Relaxed structures from a DFT study of these cases:
- Al on In's site with added H near the interface of amorphous Al2O3 on amorphous In3GaZn2O8
- Al on In's site near the interface of amorphous Al2O3 on amorphous In3GaZn2O8

They can include metastable forms and reference structures, such as a clean host or a free molecule. Learned potentials proposed many of the starting structures, and made any amorphous part.

A periodic cell (Al53Ga10HIn29O158Zn20, net moment 1 μB), relaxed in r2SCAN:
271
Lattice="11 0 0 0 11 0 0 0 26.1985" pbc="T T T"
O 7.551 9.486 0.23
O 0.339 10.071 0.199
In 8.233 3.537 0.405
In 2.559 3.757 0.643
O 5.543 7.166 0.601
Zn 6.967 0.25 0.83
Zn 3.601 0.35 0.773
O 9.217 5.203 1.008
Ga 5.729 5.279 1.048
O 5.976 3.199 1.144
In 3.469 7.467 1.107
In 9.401 9.115 1.078
O 1.315 7.737 1.154
O 3.852 5.23 1.415
In 0.089 6.029 1.42
Zn 0.047 2.438 1.625
O 9.179 2.258 1.711
O 3.265 9.685 1.735
O 3.28 2.048 1.905
Zn 1.33 9.725 1.963
O 1.03 4 2.268
O 5.847 0.127 2.424
O 9.43 7.507 2.407
O 0.852 0.807 2.565
O 8.835 10.545 2.554
Zn 8.445 5.75 2.718
In 5.323 2.134 2.792
O 6.513 5.642 2.758
O 3.93 7.273 3.169
Zn 4.115 5.2 3.426
Ga 10.304 0.12 3.503
Ga 2.329 1.563 3.475
Zn 8.859 2.75 3.536
O 0.549 6.521 3.614
O 0.212 9.456 3.621
In 4.269 9.477 3.575
O 7.151 1.992 3.944
O 9.42 4.527 4.025
Ga 10.175 7.745 4.12
O 4.695 3.533 4.201
O 6.135 8.945 4.229
In 7.247 10.723 4.152
O 3.549 0.402 4.274
In 0.624 4.449 4.327
Zn 2.293 7.134 4.28
O 10.026 1.523 4.615
In 6.385 6.901 4.586
O 2.634 5.303 4.826
O 1.754 2.595 4.894
O 8.519 7.144 5.014
O 2.909 8.74 5.202
Zn 1.143 9.517 5.363
In 6.297 2.914 5.628
O 8.818 10.194 5.581
O 6.818 5.023 5.727
O 10.828 8.111 5.903
O 6.322 0.54 5.991
Zn 4.288 0.552 6.053
In 8.932 5.024 6.072
In 3.108 3.924 6.217
O 0.083 4.853 6.331
O 5.106 6.931 6.271
In 9.121 1.078 6.484
Zn 1.162 1.593 6.522
O 4.503 2.426 6.644
O 8.106 2.988 6.79
In 8.853 8.435 6.836
O 1.19 10.662 6.863
Zn 0.362 6.582 7.09
In 3.815 8.259 7.097
Zn 5.811 5.506 7.363
O 10.606 1.935 7.551
O 4.286 10.319 7.613
O 2.092 2.859 7.748
O 9.325 6.46 7.676
O 1.738 7.771 7.909
O 7.116 8.795 7.953
In 6.404 10.807 7.996
O 4.119 4.757 8.146
Ga 0.869 9.474 8.203
O 8.316 0.596 8.416
In 3.975 2.596 8.724
O 10.115 9.171 8.797
In 7.736 2.808 8.889
O 5.905 1.71 8.985
O 6.757 4.907 9.013
In 0.337 3.076 9.072
O 4.307 8.003 9.187
Zn 8.61 5.622 9.267
O 9.416 3.889 9.736
In 6.471 8.096 9.793
O 1.751 9.711 9.825
In 3.88 10.128 9.789
Zn 2.255 7.579 9.895
O 3.216 1.116 10.014
In 4.73 5.299 10.128
In 9.242 0.109 10.198
Ga 10.085 8.06 10.34
O 5.978 10.099 10.338
O 10.793 1.44 10.441
O 1.788 3.786 10.399
O 8.413 7.213 10.445
Zn 1.424 0.494 10.628
O 0.487 6.931 10.632
O 4.589 3.314 10.762
O 7.922 1.723 10.929
Zn 5.933 1.801 10.996
O 3.211 6.483 11.258
O 5.81 6.679 11.307
O 9.861 9.529 11.535
Ga 2.944 2.76 11.556
In 1.377 5.34 11.827
In 9.25 2.977 11.892
O 3.604 9.229 11.877
Zn 7.734 6.408 12.177
Al 4.429 7.568 12.234
O 2.095 1.265 12.322
Zn 5.522 10.26 12.396
O 10.782 4.114 12.531
O 5.282 1.101 12.658
O 7.878 4.548 12.651
O 2.829 4.089 12.839
O 5.782 8.5 13.002
O 10.041 1.43 13.335
Ga 9.898 8.962 13.304
O 8.555 7.67 13.463
In 2.404 9.484 13.521
Ga 0.853 1.43 13.629
O 0.613 8.336 13.743
H 2.905 6.553 13.771
O 3.524 7.298 13.842
O 1.016 5.68 14.095
O 5.544 3.596 14.235
Al 7.251 4.093 14.222
Ga 5.957 1.692 14.259
Al 0.054 4.222 14.252
Zn 3.746 4.151 14.437
O 7.708 2.372 14.468
In 7.054 8.634 14.6
O 1.333 10.914 14.559
O 6.49 10.663 14.719
O 1.028 2.855 14.771
O 9.436 9.93 14.829
Al 0.694 7.096 15.022
In 9.175 1.077 15.243
O 9.649 4.416 15.313
O 7.256 5.532 15.359
O 3.085 9.289 15.545
O 4.043 5.733 15.886
O 10.136 7.24 15.857
Al 3.683 7.598 15.901
O 5.615 7.639 15.944
Al 8.931 5.911 15.977
O 5.299 1.511 16.052
O 1.951 6.908 16.212
Al 1.883 10.46 16.233
O 3.059 3.49 16.301
Al 9.737 8.969 16.319
Al 6.248 0.06 16.421
Al 5.754 5.811 16.405
Al 1.277 2.602 16.562
O 8.04 8.485 16.603
O 10.452 2.037 16.724
Al 2.406 5.184 16.692
O 2.119 1.085 16.845
O 7.947 0.349 16.875
O 0.321 9.665 16.896
Al 4.58 2.831 16.996
O 0.728 4.33 17.025
Al 9.816 3.642 17.246
O 5.73 4.167 17.261
O 5.507 9.798 17.39
Al 6.534 8.233 17.501
O 8.884 5.205 17.605
O 8.067 2.892 17.77
O 3.863 7.739 17.86
O 6.611 6.402 17.961
Al 7.277 4.437 18.123
O 2.621 10.2 18.145
Al 7.957 1.265 18.377
O 2.58 5.307 18.445
Al 4.117 9.38 18.379
O 4.198 2.027 18.491
Al 0.843 9.614 18.638
Al 2.552 1.097 18.699
O 1.462 2.573 18.722
Al 1.111 4.382 19.046
Al 2.709 6.961 18.96
O 6.476 0.621 19.139
O 10.238 3.52 19.105
O 1.334 8.011 19.16
O 10.15 9.116 19.244
O 6.822 8.542 19.251
O 9.349 0.915 19.4
O 0.061 5.782 19.422
O 0.832 0.221 19.489
Al 10.904 1.874 19.466
Al 7.211 6.807 19.699
O 7.49 4.744 19.872
Al 9.447 5.049 19.889
Al 10.659 7.456 19.897
Al 5.071 1.549 19.985
O 8.925 6.823 20.016
O 4.532 9.361 20.147
Al 6.379 9.998 20.297
Al 9.472 10.365 20.258
O 3.335 0.858 20.403
O 3.427 6.8 20.557
O 1.832 4.318 20.874
O 5.924 6.401 20.87
O 5.91 2.839 20.972
O 7.968 10.23 21.07
O 0.46 1.917 21.21
Al 6.127 4.643 21.317
Al 4.826 7.768 21.323
Al 0.969 0.208 21.419
O 5.565 0.372 21.374
O 2.062 9.82 21.523
Al 3.783 10.469 21.497
O 9.83 4.65 21.588
Al 2.929 5.501 21.631
O 0.132 7.453 21.612
O 10.427 10.42 21.709
O 6.168 8.799 21.967
Al 1.354 3.108 22.067
O 4.349 4.582 22.194
Al 6.504 1.682 22.315
Al 1.681 8.168 22.384
Al 0.086 5.772 22.496
O 3.612 8.306 22.584
O 8.164 2.303 22.684
Al 7.545 9.597 22.665
O 7.169 4.865 22.822
O 1.867 6.312 22.785
O 2.745 2.429 22.991
Al 8.814 4.12 22.951
O 0.609 4.052 23.313
O 3.966 10.929 23.293
O 1.004 0.433 23.402
Al 10.453 10.031 23.414
Al 4.125 3.41 23.508
O 8.975 8.927 23.465
O 6.997 0.097 23.557
O 5.569 2.396 23.684
O 9.783 5.901 23.733
Al 2.631 0.875 23.869
O 0.731 8.821 23.853
O 4.98 6.448 24.038
Al 6.525 5.772 24.225
Al 4.113 7.911 24.216
Al 8.555 1.552 24.269
Al 9.221 7.395 24.406
Al 5.391 10.808 24.359
O 9.827 0.345 24.556
O 9.326 3.375 24.591
O 7.522 7.131 24.826
O 5.352 9.103 24.819
Al 0.058 3.852 24.956
O 3.984 3.397 25.289
O 2.784 8.037 25.344
Al 0.516 0.612 25.369
O 2.332 0.621 25.545
O 7.448 1.796 25.649
Al 5.664 2.589 25.59
O 6.562 4.618 25.568
Al 0.99 8.409 25.621
O 5.168 0.773 25.833
O 10.236 7.77 25.79
Al 6.522 8.222 25.826
O 0.439 2.337 25.857
O 0.997 4.961 25.955

A periodic cell (Al53Ga10HIn29O158Zn20, net moment 1 μB), relaxed in r2SCAN:
271
Lattice="11 0 0 0 11 0 0 0 26.1985" pbc="T T T"
O 7.546 9.482 0.238
O 0.343 10.071 0.203
In 8.23 3.527 0.41
In 2.555 3.757 0.646
O 5.544 7.16 0.608
Zn 6.963 0.245 0.838
Zn 3.601 0.351 0.782
O 9.221 5.196 1.004
Ga 5.727 5.272 1.05
O 5.97 3.194 1.15
In 3.471 7.467 1.111
In 9.399 9.118 1.089
O 1.319 7.735 1.162
O 3.851 5.229 1.415
In 0.09 6.029 1.43
Zn 0.047 2.441 1.631
O 9.179 2.256 1.717
O 3.268 9.685 1.738
O 3.281 2.053 1.907
Zn 1.333 9.726 1.965
O 1.031 4.001 2.276
O 5.842 0.128 2.429
O 9.428 7.505 2.414
O 0.854 0.805 2.561
O 8.834 10.552 2.554
Zn 8.447 5.747 2.711
In 5.317 2.135 2.803
O 6.516 5.635 2.757
O 3.94 7.276 3.17
Zn 4.118 5.21 3.423
Ga 10.305 0.122 3.503
Ga 2.325 1.564 3.47
Zn 8.862 2.763 3.538
O 0.553 6.528 3.62
O 0.212 9.458 3.619
In 4.28 9.485 3.574
O 7.154 2 3.936
O 9.428 4.539 4.024
Ga 10.177 7.749 4.125
O 4.695 3.545 4.211
O 6.146 8.947 4.221
In 7.252 10.728 4.152
O 3.555 0.413 4.27
In 0.63 4.455 4.335
Zn 2.3 7.143 4.278
O 10.043 1.537 4.603
In 6.392 6.904 4.578
O 2.636 5.314 4.822
O 1.764 2.601 4.889
O 8.523 7.154 5.021
O 2.922 8.748 5.198
Zn 1.153 9.517 5.357
In 6.316 2.917 5.627
O 8.835 10.204 5.569
O 6.83 5.028 5.72
O 10.836 8.121 5.905
O 6.32 0.539 5.975
Zn 4.288 0.564 6.051
In 8.942 5.045 6.071
In 3.147 3.918 6.181
O 0.089 4.863 6.34
O 5.121 6.942 6.266
In 9.157 1.087 6.472
Zn 1.188 1.596 6.517
O 4.528 2.431 6.648
O 8.14 2.996 6.761
In 8.854 8.451 6.836
O 1.221 10.667 6.85
Zn 0.374 6.597 7.094
In 3.836 8.273 7.094
Zn 5.833 5.523 7.358
O 10.643 1.911 7.571
O 4.289 10.334 7.608
O 2.121 2.873 7.722
O 9.344 6.487 7.675
O 1.757 7.794 7.91
O 7.135 8.809 7.983
In 6.409 10.815 7.981
O 4.141 4.772 8.141
Ga 0.896 9.498 8.203
O 8.323 0.6 8.375
In 3.989 2.639 8.733
O 10.137 9.21 8.803
O 5.92 1.741 8.943
In 7.758 2.822 8.853
In 0.394 3.11 9.049
O 6.784 4.912 8.992
O 4.339 8.027 9.183
Zn 8.621 5.641 9.26
O 9.454 3.901 9.664
In 6.482 8.141 9.846
O 1.767 9.751 9.828
In 3.889 10.145 9.787
Zn 2.284 7.601 9.889
O 3.263 1.149 10.028
In 9.291 0.094 10.128
In 4.743 5.335 10.111
Ga 10.107 8.07 10.335
O 5.98 10.167 10.321
O 10.807 1.465 10.427
O 1.887 3.815 10.355
O 8.431 7.234 10.433
Zn 1.458 0.54 10.638
O 0.511 6.947 10.613
O 4.67 3.35 10.811
O 7.956 1.696 10.869
Zn 5.973 1.755 10.93
O 3.245 6.519 11.234
O 5.833 6.667 11.333
O 9.869 9.537 11.525
Ga 2.994 2.793 11.571
In 9.333 2.943 11.757
In 1.444 5.38 11.819
O 3.645 9.252 11.899
Zn 7.761 6.408 12.155
O 2.098 1.331 12.318
Al 4.462 7.582 12.306
O 10.901 4.019 12.39
Zn 5.502 10.316 12.402
O 7.943 4.514 12.512
O 5.293 1.178 12.636
O 2.903 4.138 12.836
O 5.903 8.56 12.904
H 5.519 3.815 12.951
O 10.018 1.436 13.332
Ga 9.899 8.956 13.287
O 8.576 7.647 13.474
In 2.424 9.391 13.54
Ga 0.846 1.421 13.622
O 0.607 8.319 13.722
O 5.646 3.821 13.915
O 3.664 7.23 13.88
O 0.937 5.644 14.029
Al 10.997 4.19 14.12
Zn 3.792 5.099 14.108
Ga 5.978 1.714 14.233
Al 7.614 4.167 14.206
O 7.666 2.411 14.538
O 1.345 10.892 14.522
In 7.062 8.657 14.585
O 6.455 10.703 14.7
O 0.939 2.857 14.761
O 9.425 9.922 14.816
O 9.435 4.501 14.904
Al 0.711 7.053 14.966
In 9.154 1.07 15.237
O 7.235 5.586 15.317
O 3.062 9.275 15.562
O 10.161 7.22 15.839
Al 3.691 7.574 15.793
O 4.074 5.71 15.935
Al 8.937 5.915 15.894
O 5.633 7.659 15.943
O 5.254 1.595 15.976
O 1.958 6.853 16.161
Al 1.853 10.458 16.216
Al 9.751 8.942 16.293
Al 6.187 0.111 16.399
O 2.947 3.49 16.398
Al 5.79 5.833 16.409
Al 1.246 2.626 16.533
O 8.052 8.497 16.596
O 10.389 2.047 16.717
Al 2.362 5.155 16.7
O 7.885 0.379 16.86
O 2.037 1.08 16.853
O 0.305 9.66 16.898
Al 4.5 2.875 16.973
O 0.602 4.316 17.046
O 5.742 4.156 17.213
Al 9.798 3.564 17.432
O 5.487 9.827 17.372
O 8.873 5.123 17.473
Al 6.537 8.259 17.486
O 8.053 2.864 17.876
O 3.863 7.728 17.851
O 6.638 6.398 17.956
Al 7.269 4.427 18.112
O 2.606 10.203 18.147
Al 7.937 1.22 18.402
Al 4.102 9.371 18.358
O 4.196 2.003 18.46
O 2.523 5.309 18.451
Al 0.836 9.605 18.641
Al 2.53 1.097 18.691
O 1.426 2.565 18.771
Al 2.711 6.96 18.949
Al 1.09 4.372 19.085
O 6.458 0.59 19.159
O 10.204 3.492 19.216
O 1.323 7.992 19.152
O 6.811 8.544 19.239
O 10.149 9.096 19.259
O 9.345 0.879 19.409
O 0.016 5.756 19.447
O 0.822 0.2 19.525
Al 10.899 1.842 19.534
Al 7.202 6.811 19.692
O 7.498 4.753 19.865
Al 10.657 7.442 19.909
Al 5.057 1.541 19.973
Al 9.423 5.046 19.984
O 8.911 6.822 20.041
O 4.52 9.357 20.142
Al 6.366 9.989 20.302
Al 9.47 10.335 20.276
O 3.331 0.861 20.396
O 3.415 6.789 20.554
O 1.817 4.312 20.897
O 5.913 6.396 20.861
O 5.903 2.838 20.961
O 7.959 10.214 21.078
O 0.45 1.894 21.264
Al 6.112 4.643 21.321
Al 4.811 7.766 21.312
O 5.552 0.37 21.385
Al 0.961 0.184 21.453
O 2.066 9.81 21.54
Al 3.779 10.475 21.493
Al 2.921 5.499 21.641
O 0.138 7.431 21.623
O 9.819 4.644 21.654
O 10.417 10.397 21.732
O 6.157 8.791 21.964
Al 1.355 3.097 22.093
O 4.342 4.576 22.195
Al 6.487 1.68 22.311
Al 1.682 8.156 22.398
Al 0.093 5.763 22.544
O 3.61 8.283 22.589
O 8.149 2.287 22.691
Al 7.535 9.58 22.672
O 7.16 4.858 22.825
O 1.873 6.304 22.81
O 2.749 2.413 23
Al 8.786 4.08 22.979
O 0.623 4.046 23.339
O 3.962 10.914 23.299
O 1.004 0.412 23.427
Al 10.441 10.009 23.438
Al 4.121 3.408 23.515
O 8.963 8.91 23.479
O 6.999 0.086 23.567
O 5.565 2.393 23.686
O 9.809 5.897 23.791
Al 2.633 0.863 23.884
O 0.723 8.802 23.864
O 4.972 6.428 24.055
Al 6.521 5.763 24.235
Al 4.112 7.897 24.22
Al 8.527 1.513 24.273
Al 9.219 7.388 24.433
Al 5.387 10.796 24.364
O 9.818 0.331 24.567
O 9.314 3.359 24.601
O 7.518 7.12 24.837
O 5.355 9.089 24.816
Al 0.041 3.859 24.972
O 3.983 3.395 25.295
O 2.785 8.039 25.35
Al 0.513 0.613 25.375
O 2.33 0.632 25.561
Al 5.658 2.581 25.596
O 6.563 4.605 25.572
Al 0.99 8.407 25.633
O 7.438 1.784 25.66
O 5.162 0.765 25.832
O 10.232 7.778 25.813
Al 6.521 8.215 25.834
O 0.429 2.338 25.864
O 0.995 4.963 25.967

A periodic cell (Al53Ga10HIn29O158Zn20, charge -1), relaxed in r2SCAN:
271
Lattice="11 0 0 0 11 0 0 0 26.1985" pbc="T T T"
O 7.548 9.486 0.222
O 0.337 10.069 0.198
In 8.234 3.537 0.398
In 2.555 3.762 0.644
O 5.546 7.171 0.612
Zn 6.981 0.248 0.847
Zn 3.597 0.358 0.775
O 9.203 5.203 1.026
O 5.966 3.199 1.143
Ga 5.727 5.281 1.054
In 3.472 7.474 1.109
In 9.399 9.12 1.069
O 1.315 7.733 1.152
O 3.846 5.24 1.411
In 0.077 6.031 1.424
Zn 0.05 2.433 1.628
O 9.181 2.265 1.708
O 3.259 9.692 1.736
O 3.269 2.058 1.9
Zn 1.325 9.732 1.966
O 1.029 3.998 2.276
O 5.841 0.129 2.421
O 9.421 7.509 2.391
O 8.822 10.557 2.53
O 0.857 0.806 2.569
Zn 8.429 5.754 2.74
In 5.313 2.135 2.796
O 6.498 5.656 2.766
O 3.922 7.286 3.174
Zn 4.11 5.207 3.426
Ga 10.289 0.115 3.497
Ga 2.322 1.587 3.484
Zn 8.857 2.759 3.536
O 0.534 6.522 3.607
O 0.198 9.455 3.607
In 4.257 9.503 3.578
O 7.147 2.003 3.925
O 9.418 4.533 4.032
Ga 10.148 7.744 4.108
O 4.712 3.552 4.181
O 6.118 8.963 4.23
In 7.236 10.744 4.169
O 3.578 0.446 4.258
In 0.628 4.449 4.34
Zn 2.273 7.146 4.269
O 10.036 1.533 4.589
In 6.352 6.915 4.609
O 2.633 5.318 4.823
O 1.764 2.611 4.909
O 8.485 7.148 4.985
O 2.851 8.78 5.168
Zn 1.075 9.521 5.394
O 8.841 10.205 5.537
In 6.312 2.931 5.627
O 6.808 5.048 5.743
O 10.769 8.111 5.879
Zn 4.305 0.618 6.05
O 6.337 0.564 5.992
In 8.927 5.012 6.09
In 3.128 4.01 6.28
O 0.085 4.888 6.325
O 5.066 6.971 6.286
In 9.192 1.067 6.478
Zn 1.197 1.622 6.561
O 4.52 2.484 6.634
O 8.147 2.972 6.723
In 8.813 8.436 6.821
O 1.031 10.684 6.876
Zn 0.322 6.61 7.107
In 3.755 8.338 7.066
Zn 5.829 5.548 7.395
O 10.619 2.044 7.536
O 4.25 10.396 7.567
O 9.299 6.465 7.668
O 2.135 2.877 7.766
O 1.648 7.819 7.884
O 7.092 8.805 7.899
In 6.395 10.809 8.019
O 4.152 4.804 8.138
Ga 0.825 9.501 8.261
O 8.362 0.566 8.379
In 4.055 2.693 8.742
In 7.838 2.758 8.849
O 6.871 4.742 8.942
O 10.08 9.159 8.882
O 5.954 1.731 8.953
In 0.406 3.102 9.106
O 4.071 8.174 9.129
Zn 8.621 5.611 9.297
O 9.488 3.879 9.717
In 6.317 7.989 9.695
O 1.71 9.815 9.847
In 3.85 10.202 9.815
Zn 2.312 7.599 9.914
O 3.255 1.216 10.027
In 9.278 0.041 10.172
In 5.011 5.415 10.189
O 5.977 10.093 10.189
O 10.792 1.433 10.425
O 1.859 3.841 10.407
Ga 10.111 8.004 10.427
O 8.503 7.081 10.567
Zn 1.456 0.555 10.688
O 0.599 6.968 10.694
O 4.692 3.394 10.753
O 7.987 1.672 10.891
Zn 5.998 1.825 10.956
O 3.362 6.527 11.257
Ga 3.025 2.806 11.533
O 9.842 9.503 11.578
In 9.369 2.911 11.828
In 1.513 5.382 11.919
O 3.695 9.299 11.913
O 2.143 1.341 12.326
Zn 7.82 6.314 12.276
Zn 5.552 10.209 12.312
O 5.7 5.931 12.38
O 10.91 4.032 12.488
Al 4.452 7.44 12.453
O 5.372 1.081 12.603
O 6.017 8.377 12.626
O 8.07 4.431 12.71
H 5.545 5.062 12.802
O 2.934 4.09 12.858
O 10.086 1.403 13.341
Ga 9.933 8.938 13.342
Ga 0.906 1.42 13.635
O 8.645 7.588 13.56
In 2.505 9.392 13.596
O 0.64 8.325 13.763
O 3.553 7.505 13.956
O 0.966 5.629 14.107
Ga 5.949 1.765 14.187
O 5.656 3.668 14.16
Al 0.021 4.178 14.223
Al 7.448 4.046 14.302
Zn 3.832 4.296 14.442
O 7.715 2.291 14.541
In 7.01 8.509 14.497
O 1.387 10.894 14.54
O 6.412 10.491 14.641
O 1.008 2.838 14.793
O 9.474 9.915 14.852
Al 0.76 7.065 15.007
In 9.225 1.029 15.247
O 9.59 4.378 15.287
O 7.294 5.528 15.384
O 3.104 9.329 15.694
Al 3.683 7.588 15.799
O 4.075 5.71 15.879
O 10.217 7.209 15.895
O 5.647 7.62 15.923
O 5.284 1.486 15.96
Al 8.962 5.936 15.997
O 1.977 6.878 16.235
Al 1.863 10.468 16.233
Al 6.222 0.001 16.304
O 3.065 3.477 16.3
Al 9.762 8.924 16.318
Al 5.778 5.798 16.399
Al 1.284 2.596 16.564
O 8.08 8.401 16.591
O 10.457 2.01 16.749
Al 2.42 5.168 16.69
O 7.898 0.325 16.827
O 2.115 1.078 16.865
O 0.32 9.676 16.919
Al 4.585 2.794 16.962
O 0.719 4.309 17.041
O 5.744 4.131 17.236
Al 9.812 3.613 17.258
O 5.533 9.794 17.381
Al 6.558 8.226 17.476
O 8.902 5.184 17.614
O 8.069 2.87 17.768
O 3.904 7.71 17.866
O 6.614 6.376 17.963
Al 7.28 4.42 18.115
O 2.626 10.212 18.222
Al 7.941 1.227 18.336
Al 4.12 9.364 18.332
O 2.588 5.285 18.448
O 4.222 1.988 18.465
Al 2.562 1.085 18.705
O 1.468 2.558 18.747
Al 0.858 9.603 18.652
Al 2.727 6.949 18.934
Al 1.114 4.366 19.04
O 10.232 3.499 19.116
O 6.487 0.608 19.16
O 1.341 7.988 19.155
O 6.836 8.532 19.238
O 10.161 9.096 19.258
O 9.337 0.89 19.372
O 0.064 5.761 19.435
O 0.81 0.207 19.514
Al 10.896 1.855 19.463
Al 7.213 6.8 19.685
O 7.487 4.725 19.87
Al 9.446 5.033 19.883
Al 10.666 7.439 19.892
Al 5.08 1.539 19.976
O 8.926 6.805 20.015
O 4.543 9.362 20.134
Al 6.384 9.995 20.272
Al 9.475 10.353 20.251
O 3.339 0.879 20.417
O 3.426 6.793 20.549
O 1.834 4.309 20.881
O 5.927 6.399 20.864
O 5.901 2.837 20.972
O 7.969 10.213 21.065
O 0.445 1.91 21.221
Al 6.129 4.642 21.308
Al 4.823 7.772 21.296
Al 0.96 0.201 21.417
O 5.567 0.366 21.382
O 2.066 9.822 21.532
Al 3.789 10.474 21.483
O 9.823 4.641 21.592
Al 2.928 5.498 21.625
O 0.132 7.445 21.612
O 10.418 10.416 21.716
O 6.163 8.787 21.974
Al 1.352 3.099 22.066
O 4.349 4.583 22.199
Al 6.495 1.683 22.308
Al 1.683 8.16 22.378
Al 0.085 5.763 22.491
O 3.611 8.287 22.578
O 8.156 2.295 22.685
Al 7.541 9.588 22.657
O 7.166 4.858 22.823
O 1.866 6.304 22.786
Al 8.808 4.104 22.948
O 2.741 2.421 22.997
O 0.608 4.043 23.315
O 3.966 10.919 23.293
O 0.996 0.425 23.416
Al 10.449 10.022 23.416
Al 4.122 3.407 23.507
O 8.971 8.919 23.467
O 7.006 0.092 23.565
O 5.566 2.392 23.687
O 9.79 5.897 23.738
Al 2.63 0.863 23.867
O 0.729 8.812 23.853
O 4.974 6.436 24.07
Al 6.524 5.765 24.226
Al 4.112 7.905 24.21
Al 8.531 1.523 24.265
Al 9.221 7.389 24.404
Al 5.391 10.803 24.358
O 9.818 0.335 24.561
O 9.318 3.369 24.592
O 7.523 7.125 24.827
O 5.35 9.097 24.817
Al 0.051 3.846 24.953
O 3.981 3.397 25.29
O 2.786 8.04 25.345
Al 0.514 0.61 25.361
O 2.33 0.618 25.546
Al 5.657 2.581 25.594
O 6.567 4.62 25.575
Al 0.99 8.406 25.62
O 7.442 1.79 25.656
O 5.163 0.768 25.831
O 10.235 7.768 25.79
Al 6.52 8.217 25.823
O 0.436 2.333 25.858
O 0.984 4.956 25.961
